Relaxed structures from a DFT study of a neutral P atom on As's site in clean GaAs(001)-c(4×4)α

They can include metastable forms and reference structures, such as a clean host or a free molecule. Learned potentials proposed many of the starting structures, and made any amorphous part.

A slab (As58Ga51H12P), relaxed in r2SCAN+rVV10 with the first 28 atoms held:
122
Lattice="11.2954 0 0 0 11.2954 0 0 0 32.5" pbc="T T F"
H 3.413 0.589 6
H 9.061 0.589 6
H 5.058 2.235 6
H 10.706 2.235 6
H 0.589 3.413 6
H 6.237 3.413 6
H 3.413 6.237 6
H 9.061 6.237 6
H 5.058 7.882 6
H 10.706 7.882 6
H 0.589 9.061 6
H 6.237 9.061 6
As 4.236 1.412 6.994
As 9.883 1.412 6.994
As 1.412 4.236 6.994
As 7.06 4.236 6.994
As 4.236 7.06 6.994
As 9.883 7.06 6.994
As 1.412 9.883 6.994
As 7.06 9.883 6.994
Ga 0 0 8.406
Ga 5.648 0 8.406
Ga 2.824 2.824 8.406
Ga 8.472 2.824 8.406
Ga 0 5.648 8.406
Ga 5.648 5.648 8.406
Ga 2.824 8.472 8.406
Ga 8.472 8.472 8.406
As 1.423 1.373 9.815
As 7.071 1.373 9.819
As 4.197 4.246 9.822
As 9.845 4.246 9.815
As 1.423 7.021 9.819
As 7.07 7.02 9.814
As 4.197 9.894 9.815
As 9.845 9.895 9.82
Ga 5.611 2.784 11.202
Ga 11.258 2.786 11.193
Ga 5.609 8.432 11.191
Ga 11.259 8.434 11.202
Ga 2.748 5.574 11.269
Ga 8.396 5.572 11.258
Ga 2.749 11.221 11.26
Ga 8.397 11.222 11.268
As 4.189 1.361 12.621
As 9.842 1.372 12.622
As 4.193 7.019 12.62
As 9.834 7.01 12.617
As 1.339 4.167 12.665
As 6.998 4.172 12.665
As 1.35 9.82 12.666
As 6.989 9.812 12.66
Ga 2.777 2.76 14.049
Ga 8.422 8.405 14.048
Ga 8.435 2.77 14.058
Ga 5.589 5.605 14.052
Ga 11.221 5.597 14.055
Ga 2.787 8.418 14.058
Ga 5.58 11.237 14.055
Ga 11.24 11.256 14.055
As 7.011 1.35 15.444
As 1.357 7.004 15.444
As 9.824 9.831 15.448
As 1.367 1.36 15.474
As 4.179 4.185 15.451
As 9.824 4.189 15.494
As 7.01 7.003 15.473
As 4.183 9.83 15.494
Ga 5.597 2.761 16.844
Ga 11.246 8.422 16.848
Ga 11.257 2.774 16.896
Ga 2.756 5.591 16.853
Ga 8.4 5.598 16.911
Ga 5.604 8.405 16.903
Ga 8.416 11.24 16.857
Ga 2.769 11.251 16.905
As 9.829 1.338 18.273
As 4.198 1.387 18.296
As 1.384 4.195 18.303
As 6.976 4.153 18.292
As 4.156 6.978 18.285
As 9.849 7.024 18.287
As 1.336 9.826 18.28
As 7.022 9.846 18.294
Ga 8.416 2.746 19.679
Ga 2.816 2.813 19.739
Ga 5.483 5.485 19.703
Ga 11.258 5.612 19.702
Ga 2.749 8.413 19.679
Ga 8.473 8.469 19.697
Ga 11.227 11.229 19.712
Ga 5.609 11.261 19.702
As 6.974 6.972 20.929
As 1.372 1.37 21.063
As 7.017 1.372 21.144
As 9.895 4.11 21.057
As 1.374 7.016 21.144
As 4.11 9.895 21.057
P 4.153 4.153 21.194
As 9.856 9.856 21.214
Ga 8.376 5.539 22.275
Ga 5.541 8.377 22.273
Ga 5.486 2.674 22.549
Ga 2.734 0.037 22.568
Ga 8.559 0.153 22.628
Ga 0.039 2.734 22.567
Ga 2.674 5.484 22.55
Ga 0.154 8.559 22.627
As 9.761 6.989 23.706
As 6.989 9.76 23.706
As 7.019 4.198 23.91
As 4.2 7.019 23.906
As 4.114 1.366 24.106
As 1.366 4.114 24.108
As 10.076 1.29 24.165
As 1.29 10.074 24.167
Ga 9.235 3.477 24.583
Ga 6.405 6.405 24.608
Ga 3.478 9.234 24.582
As 10.795 5.312 25.233
As 8.097 8.096 25.218
As 5.312 10.796 25.233

A slab (As58Ga51H12P), relaxed in r2SCAN+rVV10 with the first 28 atoms held:
122
Lattice="11.2954 0 0 0 11.2954 0 0 0 32.5" pbc="T T F"
H 3.413 0.589 6
H 9.061 0.589 6
H 5.058 2.235 6
H 10.706 2.235 6
H 0.589 3.413 6
H 6.237 3.413 6
H 3.413 6.237 6
H 9.061 6.237 6
H 5.058 7.882 6
H 10.706 7.882 6
H 0.589 9.061 6
H 6.237 9.061 6
As 4.236 1.412 6.994
As 9.883 1.412 6.994
As 1.412 4.236 6.994
As 7.06 4.236 6.994
As 4.236 7.06 6.994
As 9.883 7.06 6.994
As 1.412 9.883 6.994
As 7.06 9.883 6.994
Ga 0 0 8.406
Ga 5.648 0 8.406
Ga 2.824 2.824 8.406
Ga 8.472 2.824 8.406
Ga 0 5.648 8.406
Ga 5.648 5.648 8.406
Ga 2.824 8.472 8.406
Ga 8.472 8.472 8.406
As 1.423 1.373 9.815
As 7.071 1.373 9.819
As 4.197 4.246 9.82
As 9.845 4.246 9.817
As 1.423 7.021 9.819
As 7.07 7.02 9.814
As 4.197 9.894 9.816
As 9.845 9.895 9.819
Ga 5.61 2.785 11.2
Ga 11.258 2.785 11.195
Ga 5.609 8.432 11.192
Ga 11.258 8.434 11.201
Ga 2.748 5.573 11.266
Ga 8.395 5.574 11.26
Ga 2.749 11.221 11.261
Ga 8.398 11.222 11.267
As 4.19 1.363 12.62
As 9.842 1.369 12.622
As 4.193 7.016 12.619
As 9.834 7.013 12.618
As 1.342 4.167 12.664
As 6.994 4.172 12.665
As 1.348 9.819 12.666
As 6.99 9.813 12.66
Ga 2.779 2.761 14.052
Ga 8.433 2.77 14.054
Ga 5.586 5.605 14.056
Ga 11.224 5.597 14.051
Ga 2.786 8.414 14.054
Ga 8.424 8.409 14.052
Ga 5.582 11.241 14.051
Ga 11.238 11.253 14.058
As 7.012 1.351 15.444
As 1.357 7.003 15.445
As 1.366 1.358 15.473
As 4.178 4.186 15.462
As 9.824 4.189 15.484
As 7.01 7.004 15.472
As 4.183 9.83 15.482
As 9.824 9.832 15.46
Ga 5.603 2.761 16.85
Ga 11.25 2.773 16.888
Ga 2.749 5.592 16.862
Ga 8.406 5.599 16.902
Ga 5.604 8.413 16.894
Ga 11.247 8.415 16.857
Ga 2.769 11.242 16.895
Ga 8.415 11.248 16.869
As 9.832 1.349 18.286
As 4.199 1.372 18.284
As 1.363 4.193 18.302
As 6.998 4.153 18.289
As 4.156 6.992 18.278
As 9.849 7.014 18.295
As 1.336 9.827 18.281
As 7.022 9.845 18.296
Ga 2.783 2.777 19.704
Ga 8.453 2.781 19.707
Ga 5.522 5.521 19.67
Ga 11.221 5.575 19.729
Ga 2.744 8.413 19.682
Ga 8.478 8.472 19.7
Ga 11.226 11.227 19.716
Ga 5.611 11.26 19.705
As 6.998 6.975 20.941
P 9.876 4.128 21.035
As 1.351 1.375 21.071
As 7.04 1.37 21.137
As 1.35 7.016 21.139
As 4.104 9.899 21.066
As 4.155 4.151 21.208
As 9.857 9.854 21.217
Ga 8.42 5.506 22.244
Ga 5.539 8.375 22.278
Ga 11.273 2.798 22.495
Ga 2.726 0.049 22.586
Ga 8.561 0.147 22.627
Ga 5.53 2.625 22.592
Ga 2.632 5.527 22.592
Ga 0.154 8.561 22.629
As 9.772 6.972 23.699
As 6.988 9.757 23.711
As 7.055 4.188 23.89
As 4.197 7.024 23.923
As 4.13 1.349 24.135
As 10.097 1.308 24.125
As 1.319 4.113 24.086
As 1.29 10.07 24.178
Ga 9.248 3.473 24.621
Ga 6.409 6.388 24.583
Ga 3.48 9.235 24.603
As 8.097 8.073 25.198
As 10.795 5.319 25.258
As 5.32 10.779 25.256

A slab (As58Ga51H12P), relaxed in r2SCAN+rVV10 with the first 28 atoms held:
122
Lattice="11.2954 0 0 0 11.2954 0 0 0 32.5" pbc="T T F"
H 3.413 0.589 6
H 9.061 0.589 6
H 5.058 2.235 6
H 10.706 2.235 6
H 0.589 3.413 6
H 6.237 3.413 6
H 3.413 6.237 6
H 9.061 6.237 6
H 5.058 7.882 6
H 10.706 7.882 6
H 0.589 9.061 6
H 6.237 9.061 6
As 4.236 1.412 6.994
As 9.883 1.412 6.994
As 1.412 4.236 6.994
As 7.06 4.236 6.994
As 4.236 7.06 6.994
As 9.883 7.06 6.994
As 1.412 9.883 6.994
As 7.06 9.883 6.994
Ga 0 0 8.406
Ga 5.648 0 8.406
Ga 2.824 2.824 8.406
Ga 8.472 2.824 8.406
Ga 0 5.648 8.406
Ga 5.648 5.648 8.406
Ga 2.824 8.472 8.406
Ga 8.472 8.472 8.406
As 1.423 1.373 9.815
As 7.071 1.373 9.821
As 4.197 4.246 9.82
As 9.845 4.246 9.815
As 1.423 7.021 9.82
As 7.07 7.021 9.814
As 4.197 9.895 9.815
As 9.845 9.895 9.82
Ga 5.609 2.786 11.202
Ga 11.257 2.785 11.193
Ga 5.61 8.433 11.191
Ga 11.258 8.434 11.202
Ga 2.749 5.573 11.268
Ga 8.396 5.573 11.258
Ga 2.749 11.221 11.26
Ga 8.398 11.221 11.269
As 4.187 1.363 12.621
As 9.844 1.37 12.623
As 4.195 7.018 12.619
As 9.833 7.011 12.617
As 1.34 4.166 12.664
As 6.995 4.174 12.665
As 1.349 9.821 12.666
As 6.99 9.81 12.662
Ga 2.773 2.758 14.053
Ga 8.431 2.769 14.053
Ga 5.59 5.609 14.056
Ga 11.223 5.597 14.051
Ga 2.787 8.416 14.054
Ga 8.422 8.403 14.052
Ga 5.582 11.241 14.051
Ga 11.242 11.257 14.059
As 7.011 1.35 15.444
As 1.357 7.004 15.442
As 9.825 9.831 15.449
As 1.366 1.359 15.485
As 4.178 4.186 15.451
As 9.823 4.188 15.483
As 7.01 7.004 15.484
As 4.184 9.831 15.484
Ga 5.595 2.762 16.844
Ga 11.247 8.421 16.849
Ga 11.242 2.776 16.897
Ga 2.756 5.592 16.851
Ga 8.408 5.59 16.911
Ga 5.603 8.422 16.903
Ga 2.776 11.241 16.905
Ga 8.417 11.24 16.859
As 9.82 1.338 18.284
As 4.209 1.374 18.295
As 6.988 4.14 18.29
As 1.372 4.197 18.293
As 4.155 6.992 18.274
As 9.849 7.024 18.287
As 1.335 9.826 18.282
As 7.022 9.859 18.304
Ga 5.645 -0.001 19.735
Ga 8.386 2.713 19.711
Ga 2.783 2.78 19.703
Ga 5.518 5.519 19.666
Ga 11.252 5.61 19.704
Ga 2.754 8.42 19.682
Ga 8.477 8.475 19.697
Ga 11.222 11.225 19.716
As 6.986 6.984 20.933
As 1.363 1.362 21.069
P 7.03 1.364 21.126
As 9.885 4.1 21.053
As 1.362 7.029 21.15
As 4.121 9.907 21.055
As 4.163 4.142 21.206
As 9.843 9.864 21.215
Ga 8.382 5.537 22.275
Ga 5.531 8.376 22.273
Ga 5.573 2.596 22.54
Ga 2.747 0.04 22.571
Ga 8.513 0.181 22.575
Ga 0.029 2.737 22.568
Ga 2.634 5.514 22.6
Ga 0.145 8.576 22.634
As 9.764 6.987 23.71
As 6.978 9.765 23.698
As 7.029 4.189 23.906
As 4.19 7.03 23.918
As 10.037 1.288 24.136
As 4.159 1.353 24.099
As 1.341 4.113 24.131
As 1.293 10.09 24.172
Ga 9.235 3.482 24.598
Ga 6.397 6.397 24.593
Ga 3.476 9.241 24.601
As 8.089 8.095 25.202
As 5.321 10.782 25.248
As 10.784 5.316 25.257

A slab (As58Ga51H12P), relaxed in r2SCAN+rVV10 with the first 28 atoms held:
122
Lattice="11.2954 0 0 0 11.2954 0 0 0 32.5" pbc="T T F"
H 3.413 0.589 6
H 9.061 0.589 6
H 5.058 2.235 6
H 10.706 2.235 6
H 0.589 3.413 6
H 6.237 3.413 6
H 3.413 6.237 6
H 9.061 6.237 6
H 5.058 7.882 6
H 10.706 7.882 6
H 0.589 9.061 6
H 6.237 9.061 6
As 4.236 1.412 6.994
As 9.883 1.412 6.994
As 1.412 4.236 6.994
As 7.06 4.236 6.994
As 4.236 7.06 6.994
As 9.883 7.06 6.994
As 1.412 9.883 6.994
As 7.06 9.883 6.994
Ga 0 0 8.406
Ga 5.648 0 8.406
Ga 2.824 2.824 8.406
Ga 8.472 2.824 8.406
Ga 0 5.648 8.406
Ga 5.648 5.648 8.406
Ga 2.824 8.472 8.406
Ga 8.472 8.472 8.406
As 1.423 1.373 9.817
As 7.071 1.373 9.818
As 4.197 4.246 9.82
As 9.845 4.246 9.815
As 1.423 7.021 9.818
As 7.07 7.021 9.815
As 4.197 9.894 9.815
As 9.845 9.895 9.82
Ga 5.61 2.784 11.2
Ga 11.257 2.787 11.196
Ga 5.609 8.433 11.193
Ga 11.259 8.434 11.2
Ga 2.748 5.573 11.266
Ga 8.396 5.572 11.259
Ga 2.75 11.22 11.262
Ga 8.398 11.222 11.267
As 4.191 1.362 12.621
As 9.84 1.371 12.623
As 4.193 7.017 12.619
As 9.835 7.012 12.616
As 1.34 4.169 12.665
As 6.995 4.171 12.664
As 1.349 9.818 12.667
As 6.99 9.813 12.66
Ga 2.775 2.759 14.048
Ga 8.424 8.407 14.048
Ga 8.428 2.768 14.058
Ga 5.588 5.605 14.052
Ga 11.225 5.602 14.055
Ga 2.785 8.412 14.058
Ga 5.585 11.242 14.055
Ga 11.24 11.256 14.055
As 9.826 9.832 15.45
As 7.011 1.35 15.456
As 1.366 1.359 15.474
As 4.177 4.184 15.451
As 9.824 4.19 15.482
As 1.357 7.004 15.456
As 7.011 7.004 15.471
As 4.183 9.83 15.482
Ga 5.587 2.762 16.852
Ga 11.247 2.776 16.888
Ga 2.756 5.581 16.861
Ga 8.407 5.598 16.901
Ga 5.604 8.413 16.892
Ga 11.246 8.431 16.86
Ga 2.77 11.241 16.897
Ga 8.425 11.24 16.868
As 9.843 1.339 18.286
As 4.185 1.374 18.296
As 1.371 4.182 18.304
As 6.988 4.153 18.279
As 4.156 6.991 18.272
As 9.848 7.024 18.287
As 1.336 9.84 18.293
As 7.022 9.845 18.294
Ga 2.744 2.741 19.74
Ga 8.42 2.748 19.678
Ga 5.515 5.517 19.665
Ga 11.255 5.611 19.702
Ga 2.751 8.417 19.678
Ga 8.48 8.476 19.698
Ga 5.608 11.258 19.701
Ga 11.265 11.267 19.751
As 6.984 6.983 20.938
P 1.364 1.363 21.069
As 7.028 1.361 21.142
As 9.903 4.103 21.058
As 1.363 7.027 21.142
As 4.102 9.904 21.058
As 4.143 4.144 21.2
As 9.866 9.866 21.207
Ga 8.381 5.532 22.281
Ga 5.534 8.383 22.279
Ga 2.702 0.071 22.529
Ga 0.073 2.702 22.529
Ga 8.566 0.144 22.622
Ga 5.525 2.638 22.589
Ga 2.637 5.524 22.59
Ga 0.146 8.567 22.621
As 9.763 6.987 23.71
As 6.986 9.763 23.71
As 7.031 4.191 23.927
As 4.193 7.032 23.924
As 10.096 1.284 24.142
As 4.103 1.358 24.103
As 1.358 4.103 24.105
As 1.284 10.096 24.144
Ga 9.253 3.469 24.573
Ga 6.399 6.399 24.613
Ga 3.47 9.252 24.572
As 10.798 5.299 25.234
As 8.092 8.091 25.217
As 5.299 10.799 25.233

A slab (As58Ga51H12P), relaxed in r2SCAN+rVV10 with the first 28 atoms held:
122
Lattice="11.2954 0 0 0 11.2954 0 0 0 32.5" pbc="T T F"
H 3.413 0.589 6
H 9.061 0.589 6
H 5.058 2.235 6
H 10.706 2.235 6
H 0.589 3.413 6
H 6.237 3.413 6
H 3.413 6.237 6
H 9.061 6.237 6
H 5.058 7.882 6
H 10.706 7.882 6
H 0.589 9.061 6
H 6.237 9.061 6
As 4.236 1.412 6.994
As 9.883 1.412 6.994
As 1.412 4.236 6.994
As 7.06 4.236 6.994
As 4.236 7.06 6.994
As 9.883 7.06 6.994
As 1.412 9.883 6.994
As 7.06 9.883 6.994
Ga 0 0 8.406
Ga 5.648 0 8.406
Ga 2.824 2.824 8.406
Ga 8.472 2.824 8.406
Ga 0 5.648 8.406
Ga 5.648 5.648 8.406
Ga 2.824 8.472 8.406
Ga 8.472 8.472 8.406
As 1.423 1.374 9.815
As 7.071 1.372 9.819
As 4.195 4.247 9.82
As 9.846 4.246 9.816
As 1.423 7.021 9.819
As 7.07 7.022 9.815
As 4.197 9.895 9.815
As 9.845 9.894 9.82
Ga 5.611 2.785 11.199
Ga 11.26 2.786 11.196
Ga 5.61 8.435 11.194
Ga 11.258 8.433 11.2
Ga 2.745 5.573 11.269
Ga 8.395 5.572 11.257
Ga 2.75 11.222 11.259
Ga 8.397 11.219 11.269
As 4.19 1.364 12.618
As 9.842 1.37 12.619
As 4.193 7.018 12.617
As 9.833 7.01 12.615
As 1.341 4.167 12.672
As 6.996 4.172 12.662
As 1.349 9.82 12.662
As 6.989 9.813 12.669
Ga 2.785 2.759 14.055
Ga 8.433 2.768 14.052
Ga 5.588 5.607 14.05
Ga 11.216 5.598 14.057
Ga 2.786 8.416 14.051
Ga 8.423 8.398 14.054
Ga 5.581 11.249 14.058
Ga 11.239 11.255 14.052
As 1.357 7.004 15.441
As 9.824 9.831 15.446
As 1.366 1.359 15.47
As 7.011 1.363 15.453
As 4.191 4.185 15.459
As 9.812 4.189 15.49
As 7.01 6.991 15.48
As 4.183 9.83 15.48
Ga 2.757 5.591 16.847
Ga 11.241 8.416 16.845
Ga 5.632 2.798 16.875
Ga 11.247 2.774 16.883
Ga 8.371 5.56 16.931
Ga 5.604 8.411 16.889
Ga 2.774 11.247 16.891
Ga 8.416 11.241 16.853
As 9.818 1.35 18.269
As 4.209 1.385 18.277
As 1.372 4.195 18.286
P 6.987 4.154 18.269
As 4.167 6.979 18.269
As 9.836 7.012 18.278
As 1.335 9.827 18.274
As 7.022 9.846 18.288
Ga 8.379 2.786 19.63
Ga 5.56 5.486 19.622
Ga 2.785 2.778 19.698
Ga 11.254 5.613 19.695
Ga 2.754 8.412 19.672
Ga 8.478 8.471 19.693
Ga 11.218 11.231 19.708
Ga 5.608 11.26 19.696
As 6.987 6.972 20.917
As 9.878 4.111 21.033
As 1.364 1.36 21.061
As 7.029 1.377 21.12
As 1.362 7.029 21.135
As 4.109 9.896 21.051
As 4.17 4.153 21.185
As 9.855 9.855 21.209
Ga 8.379 5.538 22.273
Ga 5.535 8.367 22.258
Ga 0.023 2.739 22.547
Ga 2.738 0.037 22.569
Ga 8.562 0.157 22.609
Ga 5.527 2.63 22.585
Ga 2.642 5.524 22.573
Ga 0.151 8.566 22.624
As 9.762 6.988 23.705
As 6.986 9.757 23.689
As 7.033 4.196 23.919
As 4.199 7.026 23.91
As 4.127 1.346 24.122
As 1.344 4.119 24.098
As 10.075 1.292 24.155
As 1.292 10.076 24.168
Ga 9.243 3.479 24.598
Ga 6.404 6.401 24.607
Ga 3.48 9.234 24.591
As 10.795 5.318 25.244
As 8.094 8.099 25.205
As 5.323 10.778 25.239

A slab (As58Ga51H12P), relaxed in r2SCAN+rVV10 with the first 28 atoms held:
122
Lattice="11.2954 0 0 0 11.2954 0 0 0 32.5" pbc="T T F"
H 3.413 0.589 6
H 9.061 0.589 6
H 5.058 2.235 6
H 10.706 2.235 6
H 0.589 3.413 6
H 6.237 3.413 6
H 3.413 6.237 6
H 9.061 6.237 6
H 5.058 7.882 6
H 10.706 7.882 6
H 0.589 9.061 6
H 6.237 9.061 6
As 4.236 1.412 6.994
As 9.883 1.412 6.994
As 1.412 4.236 6.994
As 7.06 4.236 6.994
As 4.236 7.06 6.994
As 9.883 7.06 6.994
As 1.412 9.883 6.994
As 7.06 9.883 6.994
Ga 0 0 8.406
Ga 5.648 0 8.406
Ga 2.824 2.824 8.406
Ga 8.472 2.824 8.406
Ga 0 5.648 8.406
Ga 5.648 5.648 8.406
Ga 2.824 8.472 8.406
Ga 8.472 8.472 8.406
As 1.421 1.374 9.816
As 7.072 1.373 9.819
As 4.196 4.248 9.82
As 9.845 4.246 9.815
As 1.423 7.021 9.819
As 7.07 7.02 9.814
As 4.197 9.893 9.816
As 9.845 9.895 9.82
Ga 5.609 2.784 11.199
Ga 11.255 2.785 11.196
Ga 5.608 8.43 11.194
Ga 11.259 8.435 11.2
Ga 2.749 5.576 11.269
Ga 8.395 5.572 11.257
Ga 2.75 11.222 11.258
Ga 8.401 11.223 11.27
As 4.189 1.363 12.618
As 9.841 1.371 12.631
As 4.194 7.017 12.629
As 9.834 7.011 12.613
As 1.341 4.167 12.662
As 6.995 4.171 12.662
As 1.35 9.821 12.664
As 6.99 9.812 12.658
Ga 2.776 2.76 14.047
Ga 11.223 5.599 14.048
Ga 8.424 8.405 14.045
Ga 5.582 11.24 14.049
Ga 8.423 2.77 14.061
Ga 5.589 5.597 14.059
Ga 2.786 8.423 14.06
Ga 11.247 11.255 14.061
As 1.358 7.004 15.44
As 9.825 9.831 15.446
As 1.378 1.359 15.481
As 6.998 1.351 15.453
As 4.179 4.172 15.46
As 9.824 4.189 15.48
As 7.01 7.004 15.469
As 4.183 9.843 15.491
Ga 2.755 5.588 16.847
Ga 11.253 8.428 16.844
Ga 5.559 2.725 16.877
Ga 11.251 2.775 16.883
Ga 8.403 5.593 16.897
Ga 5.604 8.415 16.889
Ga 8.415 11.24 16.853
Ga 2.806 11.28 16.927
As 9.83 1.338 18.269
P 4.197 1.374 18.275
As 6.977 4.141 18.273
As 1.384 4.183 18.287
As 4.155 6.991 18.268
As 9.85 7.025 18.277
As 1.347 9.839 18.273
As 7.011 9.857 18.288
Ga 5.57 0 19.655
Ga 2.821 2.739 19.66
Ga 8.417 2.747 19.673
Ga 5.519 5.519 19.662
Ga 11.261 5.608 19.694
Ga 2.749 8.418 19.673
Ga 8.473 8.478 19.689
Ga 11.226 11.225 19.71
As 6.988 6.984 20.926
As 9.895 4.112 21.048
As 4.109 9.909 21.038
As 1.378 1.361 21.051
As 7.013 1.36 21.121
As 1.36 7.029 21.135
As 4.153 4.138 21.186
As 9.855 9.853 21.207
Ga 8.379 5.538 22.273
Ga 5.543 8.393 22.254
Ga 2.74 0.035 22.567
Ga 8.553 0.147 22.607
Ga 5.527 2.631 22.588
Ga 0.047 2.743 22.551
Ga 2.629 5.515 22.574
Ga 0.148 8.564 22.625
As 9.76 6.986 23.709
As 6.987 9.761 23.705
As 7.03 4.195 23.917
As 4.199 7.033 23.885
As 4.125 1.346 24.123
As 10.077 1.291 24.138
As 1.351 4.12 24.118
As 1.291 10.077 24.165
Ga 9.243 3.475 24.588
Ga 6.397 6.401 24.598
Ga 3.476 9.233 24.592
As 10.787 5.313 25.248
As 8.089 8.091 25.211
As 5.315 10.779 25.25

A slab (As58Ga51H12P), relaxed in r2SCAN+rVV10 with the first 28 atoms held:
122
Lattice="11.2954 0 0 0 11.2954 0 0 0 32.5" pbc="T T F"
H 3.413 0.589 6
H 9.061 0.589 6
H 5.058 2.235 6
H 10.706 2.235 6
H 0.589 3.413 6
H 6.237 3.413 6
H 3.413 6.237 6
H 9.061 6.237 6
H 5.058 7.882 6
H 10.706 7.882 6
H 0.589 9.061 6
H 6.237 9.061 6
As 4.236 1.412 6.994
As 9.883 1.412 6.994
As 1.412 4.236 6.994
As 7.06 4.236 6.994
As 4.236 7.06 6.994
As 9.883 7.06 6.994
As 1.412 9.883 6.994
As 7.06 9.883 6.994
Ga 0 0 8.406
Ga 5.648 0 8.406
Ga 2.824 2.824 8.406
Ga 8.472 2.824 8.406
Ga 0 5.648 8.406
Ga 5.648 5.648 8.406
Ga 2.824 8.472 8.406
Ga 8.472 8.472 8.406
As 1.423 1.373 9.813
As 7.071 1.373 9.824
As 4.197 4.247 9.819
As 9.845 4.246 9.814
As 1.422 7.022 9.825
As 7.07 7.021 9.813
As 4.197 9.894 9.814
As 9.844 9.894 9.819
Ga 5.61 2.792 11.204
Ga 11.258 2.785 11.19
Ga 5.609 8.433 11.19
Ga 11.251 8.434 11.205
Ga 2.756 5.575 11.271
Ga 8.397 5.572 11.256
Ga 2.749 11.221 11.256
Ga 8.397 11.215 11.271
As 4.189 1.363 12.614
As 9.841 1.371 12.616
As 4.207 7.017 12.626
As 9.821 7.012 12.624
As 1.341 4.168 12.658
As 6.995 4.184 12.67
As 1.349 9.82 12.661
As 6.99 9.8 12.666
Ga 2.781 2.765 14.041
Ga 8.432 2.771 14.046
Ga 11.222 5.598 14.043
Ga 2.788 8.415 14.046
Ga 5.581 11.239 14.043
Ga 11.233 11.25 14.047
Ga 5.626 5.643 14.081
Ga 8.385 8.37 14.078
As 7.011 1.35 15.434
As 4.19 4.197 15.44
As 1.357 7.004 15.434
As 9.813 9.82 15.438
As 1.366 1.359 15.463
As 9.813 4.201 15.474
P 7.01 7.004 15.462
As 4.194 9.819 15.474
Ga 5.596 2.764 16.832
Ga 2.757 5.59 16.841
Ga 5.641 8.376 16.844
Ga 11.245 8.423 16.839
Ga 8.417 11.239 16.848
Ga 11.243 2.78 16.876
Ga 8.37 5.636 16.852
Ga 2.774 11.238 16.884
As 4.169 6.991 18.248
As 9.83 1.338 18.261
As 4.198 1.375 18.271
As 1.372 4.195 18.279
As 6.988 4.167 18.254
As 9.835 7.025 18.261
As 1.335 9.828 18.268
As 7.022 9.832 18.268
Ga 2.781 2.778 19.693
Ga 8.419 2.756 19.657
Ga 5.518 5.52 19.655
Ga 11.246 5.612 19.68
Ga 2.759 8.417 19.657
Ga 8.477 8.474 19.685
Ga 5.609 11.249 19.679
Ga 11.224 11.227 19.706
As 6.986 6.985 20.924
As 9.894 4.112 21.045
As 4.111 9.895 21.045
As 1.363 1.362 21.062
As 7.029 1.361 21.117
As 1.361 7.028 21.117
As 4.152 4.153 21.196
As 9.854 9.855 21.205
Ga 8.377 5.537 22.268
Ga 5.538 8.379 22.265
Ga 2.741 0.035 22.563
Ga 8.562 0.152 22.614
Ga 5.527 2.627 22.577
Ga 0.036 2.742 22.562
Ga 2.626 5.526 22.578
Ga 0.152 8.563 22.613
As 9.761 6.986 23.701
As 6.986 9.761 23.701
As 7.029 4.193 23.909
As 4.195 7.03 23.906
As 4.127 1.346 24.116
As 1.346 4.127 24.118
As 10.075 1.292 24.157
As 1.291 10.074 24.159
Ga 9.238 3.478 24.595
Ga 6.398 6.398 24.598
Ga 3.478 9.237 24.595
As 10.782 5.319 25.248
As 8.091 8.091 25.205
As 5.318 10.783 25.247
